Ca2Rh3Cu2B4 (Fmmm)

Ca2Rh3Cu2B4 was modelled from Ca2Rh3Co2B4 (Fmmm; itself a constructed crystal) by replacing Co by Cu.

The DFT code relaxed the cell in r2SCAN, with the DFT code's soft PAW datasets, plane waves to 500 eV, Gaussian smearing of 0.1 eV. A copy was also relaxed with PBEsol and the machine-learned potential SevenNet-0.

Computing times, on virtual CPUs of a shared AMD EPYC server
Method | k-points | One run
r2SCAN | 8×8×8 | 91 s on 1 CPU
PBEsol | 8×8×8 | 69 s on 1 CPU
r2SCAN+rVV10 | 8×8×8 | 57 s on 1 CPU
SevenNet-0 | n/a | under 1 s on 1 CPU
One run is the wall time to compute the 11-atom cell from scratch, at fixed geometry with those k-points, plus any analysis of its bands, orbitals and charges, which differs between methods.

The density of states is a broadened average over interpolated bands, and can be 20% or more from the value at the Fermi level itself.

Property | r2SCAN | PBEsol | SevenNet-0
Formation energy (eV/atom) | −0.304 | −0.274 | −0.372
Volume per atom (Å³) | 13.25 | 13.02 | 13.88
Bulk modulus (GPa) | n/a | 146 | 143
Density of states within 0.4 eV of E_F (states/eV per atom) | 0.35 | 0.37 | n/a
Shear modulus (GPa) | n/a | 64 | 40
Debye temperature from elasticity (K) | n/a | 445 | 357
Highest phonon at Γ (cm⁻¹) | n/a | 670 | 582

It has no band gap in r2SCAN.

At 0 K, PBEsol finds an imaginary vibration in a supercell of 88 atoms, which may only come from too few k-points.

The crystal is orthorhombic (Fmmm). Its primitive cell in fractional coordinates:
a, b, c = 7.368, 6.193, 5.536 Å; α, β, γ = 77.61°, 55.18°, 47.21°
B 0.2929 0.9684 0.0316
B 0.7071 0.0316 0.9684
B 0.9684 0.2929 0.7071
B 0.0316 0.7071 0.2929
Ca 0.3555 0.3555 0.6445
Ca 0.6445 0.6445 0.3555
Cu 0.25 0.25 0.25
Cu 0.75 0.75 0.75
Rh 0 0 0
Rh 0 0 0.5
Rh 0.5 0.5 0